Relaxed structures from a DFT study of CCHCH(O)CCC adsorbed on Mo(110)

They can include metastable forms and reference structures, such as a clean host or a free molecule. Learned potentials proposed many of the starting structures, and made any amorphous part.

A slab (C6H2Mo64O), relaxed in rev-vdW-DF2 with the first 32 atoms held:
73
Lattice="10.9074 0 0 -3.6358 10.2836 0 0 0 22.5" pbc="T T F"
Mo 0 0 6
Mo 2.727 0 6
Mo 5.454 0 6
Mo 8.181 0 6
Mo -0.909 2.571 6
Mo 1.818 2.571 6
Mo 4.545 2.571 6
Mo 7.272 2.571 6
Mo -1.818 5.142 6
Mo 0.909 5.142 6
Mo 3.636 5.142 6
Mo 6.363 5.142 6
Mo -2.727 7.713 6
Mo 0 7.713 6
Mo 2.727 7.713 6
Mo 5.454 7.713 6
Mo 0.909 1.285 8.226
Mo 3.636 1.285 8.226
Mo 6.363 1.285 8.226
Mo 9.089 1.285 8.226
Mo 0 3.856 8.226
Mo 2.727 3.856 8.226
Mo 5.454 3.856 8.226
Mo 8.181 3.856 8.226
Mo -0.909 6.427 8.226
Mo 1.818 6.427 8.226
Mo 4.545 6.427 8.226
Mo 7.272 6.427 8.226
Mo -1.818 8.998 8.226
Mo 0.909 8.998 8.226
Mo 3.636 8.998 8.226
Mo 6.363 8.998 8.226
Mo 4.516 2.528 10.399
Mo 6.362 5.14 10.45
Mo 0.912 5.167 10.441
Mo -2.697 7.743 10.419
Mo 4.523 10.277 10.443
Mo 10.89 0.02 10.465
Mo 1.815 2.578 10.467
Mo 7.245 2.552 10.451
Mo 9.971 2.591 10.501
Mo 3.651 5.14 10.471
Mo -1.816 5.162 10.534
Mo 0.014 7.71 10.467
Mo 2.749 7.706 10.479
Mo 5.465 7.71 10.469
Mo -0.904 10.278 10.457
Mo 1.816 10.263 10.461
Mo 3.66 1.269 12.595
Mo 6.327 1.277 12.59
Mo 5.34 3.772 12.606
Mo 2.716 3.861 12.598
Mo 1.828 6.42 12.584
Mo -1.789 9.015 12.576
Mo 0.914 8.973 12.6
Mo 3.678 9.004 12.585
Mo 6.358 9.054 12.585
Mo 0.986 1.237 12.689
Mo 9.06 1.332 12.666
Mo 0.112 3.914 12.685
Mo 8.001 3.859 12.747
Mo -0.895 6.387 12.747
Mo 4.663 6.378 12.678
Mo 7.324 6.647 12.66
C 6.401 5.15 13.84
C -0.31 2.123 13.983
C 9.636 3.076 14.203
C -1.369 4.492 14.214
O -2.297 6.65 14.353
C 7.268 4.691 14.851
C 8.623 5.379 15.047
H 7.019 3.884 15.551
H 8.937 5.542 16.094

A slab (C6H2Mo64O), relaxed in rev-vdW-DF2 with the first 32 atoms held:
73
Lattice="10.9074 0 0 -3.6358 10.2836 0 0 0 22.5" pbc="T T F"
Mo 0 0 6
Mo 2.727 0 6
Mo 5.454 0 6
Mo 8.181 0 6
Mo -0.909 2.571 6
Mo 1.818 2.571 6
Mo 4.545 2.571 6
Mo 7.272 2.571 6
Mo -1.818 5.142 6
Mo 0.909 5.142 6
Mo 3.636 5.142 6
Mo 6.363 5.142 6
Mo -2.727 7.713 6
Mo 0 7.713 6
Mo 2.727 7.713 6
Mo 5.454 7.713 6
Mo 0.909 1.285 8.226
Mo 3.636 1.285 8.226
Mo 6.363 1.285 8.226
Mo 9.089 1.285 8.226
Mo 0 3.856 8.226
Mo 2.727 3.856 8.226
Mo 5.454 3.856 8.226
Mo 8.181 3.856 8.226
Mo -0.909 6.427 8.226
Mo 1.818 6.427 8.226
Mo 4.545 6.427 8.226
Mo 7.272 6.427 8.226
Mo -1.818 8.998 8.226
Mo 0.909 8.998 8.226
Mo 3.636 8.998 8.226
Mo 6.363 8.998 8.226
Mo 4.538 2.542 10.431
Mo 7.25 2.553 10.432
Mo -2.693 7.726 10.43
Mo 4.522 10.272 10.428
Mo 2.737 0.001 10.462
Mo 10.898 0.017 10.461
Mo 1.817 2.584 10.484
Mo 9.99 2.58 10.483
Mo 3.645 5.138 10.478
Mo 6.35 5.147 10.474
Mo -1.811 5.156 10.52
Mo 0.906 5.165 10.451
Mo 0.011 7.713 10.462
Mo 2.736 7.709 10.473
Mo 5.45 7.72 10.455
Mo 1.813 10.265 10.456
Mo 6.325 1.248 12.583
Mo 3.683 1.292 12.602
Mo 9.076 1.304 12.643
Mo 2.743 3.869 12.587
Mo 1.808 6.418 12.595
Mo 7.28 6.63 12.644
Mo -1.774 9.013 12.573
Mo 0.9 8.967 12.604
Mo 3.656 9.019 12.589
Mo 6.367 9.027 12.56
Mo 1.011 1.23 12.689
Mo 8.07 3.751 12.65
Mo 0.059 3.911 12.71
Mo 5.463 3.87 12.657
Mo 4.567 6.451 12.742
Mo -0.925 6.383 12.757
C -0.297 2.071 13.987
C 5.969 5.537 13.967
C 9.603 2.965 14.23
C -1.491 4.36 14.239
O 8.493 6.502 14.335
C 6.89 4.653 14.621
C 8.361 5.196 14.923
H 6.552 3.963 15.409
H 8.5 5.267 16.02

A slab (C6H2Mo64O), relaxed in rev-vdW-DF2 with the first 32 atoms held:
73
Lattice="10.9074 0 0 -3.6358 10.2836 0 0 0 22.5" pbc="T T F"
Mo 0 0 6
Mo 2.727 0 6
Mo 5.454 0 6
Mo 8.181 0 6
Mo -0.909 2.571 6
Mo 1.818 2.571 6
Mo 4.545 2.571 6
Mo 7.272 2.571 6
Mo -1.818 5.142 6
Mo 0.909 5.142 6
Mo 3.636 5.142 6
Mo 6.363 5.142 6
Mo -2.727 7.713 6
Mo 0 7.713 6
Mo 2.727 7.713 6
Mo 5.454 7.713 6
Mo 0.909 1.285 8.226
Mo 3.636 1.285 8.226
Mo 6.363 1.285 8.226
Mo 9.089 1.285 8.226
Mo 0 3.856 8.226
Mo 2.727 3.856 8.226
Mo 5.454 3.856 8.226
Mo 8.181 3.856 8.226
Mo -0.909 6.427 8.226
Mo 1.818 6.427 8.226
Mo 4.545 6.427 8.226
Mo 7.272 6.427 8.226
Mo -1.818 8.998 8.226
Mo 0.909 8.998 8.226
Mo 3.636 8.998 8.226
Mo 6.363 8.998 8.226
Mo 1.843 2.609 10.401
Mo -0.007 7.731 10.44
Mo 2.718 7.718 10.444
Mo 5.439 7.694 10.436
Mo 0.011 0.003 10.458
Mo 2.72 0.016 10.47
Mo 5.455 0.006 10.453
Mo 8.188 0.002 10.469
Mo 4.547 2.564 10.46
Mo 7.27 2.558 10.451
Mo 9.997 2.57 10.492
Mo 3.637 5.146 10.456
Mo 6.357 5.118 10.45
Mo 9.075 5.149 10.503
Mo 0.91 5.153 10.466
Mo 8.164 7.709 10.537
Mo 9.084 1.249 12.65
Mo 0.934 1.287 12.623
Mo 3.613 1.275 12.591
Mo 6.401 1.306 12.587
Mo 2.741 3.829 12.593
Mo 5.424 3.857 12.592
Mo 1.818 6.442 12.599
Mo 4.491 6.425 12.56
Mo 0.909 8.997 12.593
Mo 3.553 9.016 12.615
Mo 0.091 3.79 12.671
Mo 8.162 3.883 12.664
Mo 7.197 6.426 12.72
Mo -0.785 6.452 12.711
Mo -1.776 8.985 12.745
Mo 6.218 9.002 12.68
C -3.371 10.12 13.922
C -1.196 4.637 13.995
C 8.783 5.59 14.271
C -2.26 6.992 14.256
O 6.455 7.711 14.323
C -2.713 9.313 14.867
C 7.727 7.885 15.051
H -2.004 9.713 15.602
H 7.58 7.568 16.099

A slab (C6H2Mo64O), relaxed in rev-vdW-DF2 with the first 32 atoms held:
73
Lattice="10.9074 0 0 -3.6358 10.2836 0 0 0 22.5" pbc="T T F"
Mo 0 0 6
Mo 2.727 0 6
Mo 5.454 0 6
Mo 8.181 0 6
Mo -0.909 2.571 6
Mo 1.818 2.571 6
Mo 4.545 2.571 6
Mo 7.272 2.571 6
Mo -1.818 5.142 6
Mo 0.909 5.142 6
Mo 3.636 5.142 6
Mo 6.363 5.142 6
Mo -2.727 7.713 6
Mo 0 7.713 6
Mo 2.727 7.713 6
Mo 5.454 7.713 6
Mo 0.909 1.285 8.226
Mo 3.636 1.285 8.226
Mo 6.363 1.285 8.226
Mo 9.089 1.285 8.226
Mo 0 3.856 8.226
Mo 2.727 3.856 8.226
Mo 5.454 3.856 8.226
Mo 8.181 3.856 8.226
Mo -0.909 6.427 8.226
Mo 1.818 6.427 8.226
Mo 4.545 6.427 8.226
Mo 7.272 6.427 8.226
Mo -1.818 8.998 8.226
Mo 0.909 8.998 8.226
Mo 3.636 8.998 8.226
Mo 6.363 8.998 8.226
Mo 4.533 2.553 10.417
Mo -1.777 5.173 10.426
Mo 0.944 5.172 10.408
Mo -2.709 7.726 10.439
Mo 2.706 0.007 10.467
Mo 10.892 0.007 10.476
Mo -0.901 2.577 10.47
Mo 1.805 2.579 10.476
Mo 7.277 2.551 10.502
Mo 3.652 5.13 10.482
Mo 6.377 5.136 10.486
Mo 0.01 7.729 10.463
Mo 2.735 7.713 10.469
Mo 5.467 7.701 10.473
Mo 1.806 10.277 10.46
Mo 4.531 10.266 10.451
Mo 0.903 1.274 12.649
Mo 3.636 1.284 12.591
Mo 2.726 3.847 12.596
Mo 8.288 3.873 12.626
Mo -0.878 6.418 12.572
Mo 1.804 6.414 12.599
Mo -1.85 8.981 12.591
Mo 0.895 8.997 12.578
Mo 3.653 8.982 12.608
Mo 6.37 8.982 12.605
Mo 6.277 1.3 12.653
Mo 5.414 3.791 12.697
Mo 0.049 3.864 12.668
Mo 7.29 6.401 12.657
Mo 4.488 6.475 12.712
Mo 9.11 1.125 12.758
C 9.748 2.93 14.021
C 5.802 5.568 14.021
C 7.01 3.234 14.228
O 7.461 0.894 14.282
C 6.723 4.595 14.287
C 7.64 2.141 15.072
C 9.156 2.241 15.062
H 9.708 1.722 15.855
H 7.177 1.988 16.061

A slab (C6H2Mo64O), relaxed in rev-vdW-DF2 with the first 32 atoms held:
73
Lattice="10.9074 0 0 -3.6358 10.2836 0 0 0 22.5" pbc="T T F"
Mo 0 0 6
Mo 2.727 0 6
Mo 5.454 0 6
Mo 8.181 0 6
Mo -0.909 2.571 6
Mo 1.818 2.571 6
Mo 4.545 2.571 6
Mo 7.272 2.571 6
Mo -1.818 5.142 6
Mo 0.909 5.142 6
Mo 3.636 5.142 6
Mo 6.363 5.142 6
Mo -2.727 7.713 6
Mo 0 7.713 6
Mo 2.727 7.713 6
Mo 5.454 7.713 6
Mo 0.909 1.285 8.226
Mo 3.636 1.285 8.226
Mo 6.363 1.285 8.226
Mo 9.089 1.285 8.226
Mo 0 3.856 8.226
Mo 2.727 3.856 8.226
Mo 5.454 3.856 8.226
Mo 8.181 3.856 8.226
Mo -0.909 6.427 8.226
Mo 1.818 6.427 8.226
Mo 4.545 6.427 8.226
Mo 7.272 6.427 8.226
Mo -1.818 8.998 8.226
Mo 0.909 8.998 8.226
Mo 3.636 8.998 8.226
Mo 6.363 8.998 8.226
Mo -0.005 0.029 10.407
Mo 4.534 2.537 10.43
Mo 9.993 2.573 10.443
Mo -1.804 5.134 10.45
Mo 3.638 5.116 10.448
Mo 1.842 10.276 10.446
Mo 2.756 0.006 10.453
Mo 1.817 2.574 10.454
Mo 7.26 2.572 10.467
Mo 0.92 5.137 10.451
Mo 6.345 5.124 10.467
Mo -2.721 7.724 10.462
Mo -0.004 7.724 10.49
Mo 2.731 7.722 10.503
Mo 5.473 7.692 10.519
Mo 4.541 10.276 10.467
Mo 0.878 1.308 12.579
Mo 3.653 1.281 12.556
Mo 6.342 1.266 12.609
Mo 9.088 1.282 12.602
Mo 0.015 3.839 12.624
Mo 8.266 3.769 12.614
Mo 2.742 3.882 12.589
Mo 1.893 6.368 12.61
Mo -1.997 9.097 12.61
Mo 5.503 3.886 12.666
Mo -0.833 6.324 12.666
Mo 7.424 6.302 12.72
Mo 4.53 6.488 12.746
Mo 3.538 9.042 12.673
Mo 6.256 9.063 12.668
Mo 0.804 8.906 12.759
C 5.8 5.381 14.043
C -0.631 8.065 14.009
C -1.918 7.628 14.228
O 5.215 7.996 14.187
C 7.623 8.045 14.158
C 6.559 6.123 14.94
C 6.396 7.632 15.001
H 7.281 5.695 15.647
H 6.289 8.11 15.99
